Relaxed crystal structures

Nb2Fe2GeSi (Pmc21), relaxed in r2SCAN:
{"group": "Pmc2_1", "cell": {"a": 3.549, "b": 7.581, "c": 6.385}, "sites": [["Nb", "2a", 0, 0.4129, 0.03], ["Nb", "2b", 0.5, 0.0816, 0.9566], ["Fe", "2a", 0, 0.8162, 0.1217], ["Fe", "2b", 0.5, 0.6943, 0.8538], ["Si", "2a", 0, 0.8847, 0.7539], ["Ge", "2b", 0.5, 0.6165, 0.2279]]}

Zr4Fe3RuGe4 (P-42m), relaxed in r2SCAN:
{"group": "P-42m", "cell": {"a": 5.352, "c": 6.918}, "sites": [["Ru", "1a", 0, 0, 0], ["Fe", "1d", 0.5, 0.5, 0], ["Fe", "2e", 0.5, 0, 0], ["Ge", "4n", 0.253, 0.253, 0.2469], ["Zr", "4n", 0.247, 0.247, 0.6559]]}

Zr2Fe2GeSi (Pmma), relaxed in r2SCAN:
{"group": "Pmma", "cell": {"a": 5.278, "b": 5.281, "c": 6.897}, "sites": [["Fe", "4g", 0, 0.2437, 0], ["Si", "2e", 0.25, 0, 0.2386], ["Ge", "2f", 0.25, 0.5, 0.7587], ["Zr", "2e", 0.25, 0, 0.6482], ["Zr", "2f", 0.25, 0.5, 0.3458]]}

ScZrFe2GeSi (Pmma), relaxed in r2SCAN:
{"group": "Pmma", "cell": {"a": 5.296, "b": 5.314, "c": 6.861}, "sites": [["Fe", "4g", 0, 0.2432, 0], ["Si", "2e", 0.25, 0, 0.2437], ["Ge", "2f", 0.25, 0.5, 0.7577], ["Zr", "2e", 0.25, 0, 0.6525], ["Sc", "2f", 0.25, 0.5, 0.341]]}

Zr3Fe2Ge2Si (Cmcm), relaxed in r2SCAN:
{"group": "Cmcm", "cell": {"a": 3.8, "b": 10.525, "c": 13.358}, "sites": [["Zr", "8f", 0, 0.4267, 0.1196], ["Zr", "4c", 0, 0.1383, 0.25], ["Fe", "8f", 0, 0.7309, 0.0867], ["Ge", "8f", 0, 0.1067, 0.0435], ["Si", "4c", 0, 0.8363, 0.25]]}

HfZr3Fe4Ge2Si2 (Pmm2), relaxed in r2SCAN:
{"group": "Pmm2", "cell": {"a": 5.263, "b": 5.267, "c": 6.88}, "sites": [["Fe", "4i", 0.2489, 0.2428, 0], ["Si", "1a", 0, 0, 0.2414], ["Si", "1c", 0.5, 0, 0.7613], ["Ge", "1b", 0, 0.5, 0.7585], ["Ge", "1d", 0.5, 0.5, 0.2403], ["Hf", "1a", 0, 0, 0.6493], ["Zr", "1c", 0.5, 0, 0.3534], ["Zr", "1b", 0, 0.5, 0.3473], ["Zr", "1d", 0.5, 0.5, 0.6533]]}

ScTiFe4Ge2 (P4/mmm), relaxed in r2SCAN:
{"group": "P4/mmm", "cell": {"a": 3.924, "c": 7.257}, "sites": [["Sc", "1a", 0, 0, 0], ["Ti", "1d", 0.5, 0.5, 0.5], ["Ge", "1b", 0, 0, 0.5], ["Ge", "1c", 0.5, 0.5, 0], ["Fe", "4i", 0, 0.5, 0.2609]]}

Zr2Fe2GeSi (Pmc21), relaxed in r2SCAN:
{"group": "Pmc2_1", "cell": {"a": 3.691, "b": 7.74, "c": 6.638}, "sites": [["Zr", "2a", 0, 0.4247, 0.036], ["Zr", "2b", 0.5, 0.0714, 0.9623], ["Fe", "2a", 0, 0.813, 0.1215], ["Fe", "2b", 0.5, 0.6972, 0.8654], ["Si", "2a", 0, 0.8782, 0.7581], ["Ge", "2b", 0.5, 0.6232, 0.2369]]}

Zr2Fe2GeSi (P-6), relaxed in r2SCAN:
{"group": "P-6", "cell": {"a": 6.7, "c": 7.284}, "sites": [["Zr", "3j", 0.5894, -0.0037, 0], ["Zr", "3k", 0.5867, -0.0043, 0.5], ["Fe", "6l", 0.2431, -0.0068, 0.2448], ["Si", "1a", 0, 0, 0], ["Ge", "1b", 0, 0, 0.5], ["Si", "2h", "1/3", "2/3", 0.2495], ["Ge", "2i", "2/3", "1/3", 0.2501]]}

Zr2Fe2GeSi (Pmn21), relaxed in r2SCAN:
{"group": "Pmn2_1", "cell": {"a": 3.689, "b": 6.649, "c": 7.729}, "sites": [["Zr", "2a", 0, 0.7822, 0.677], ["Zr", "2a", 0, 0.2904, 0.8225], ["Fe", "2a", 0, 0.8714, 0.0583], ["Fe", "2a", 0, 0.384, 0.442], ["Si", "2a", 0, 0.5112, 0.1265], ["Ge", "2a", 0, 0.0098, 0.3724]]}
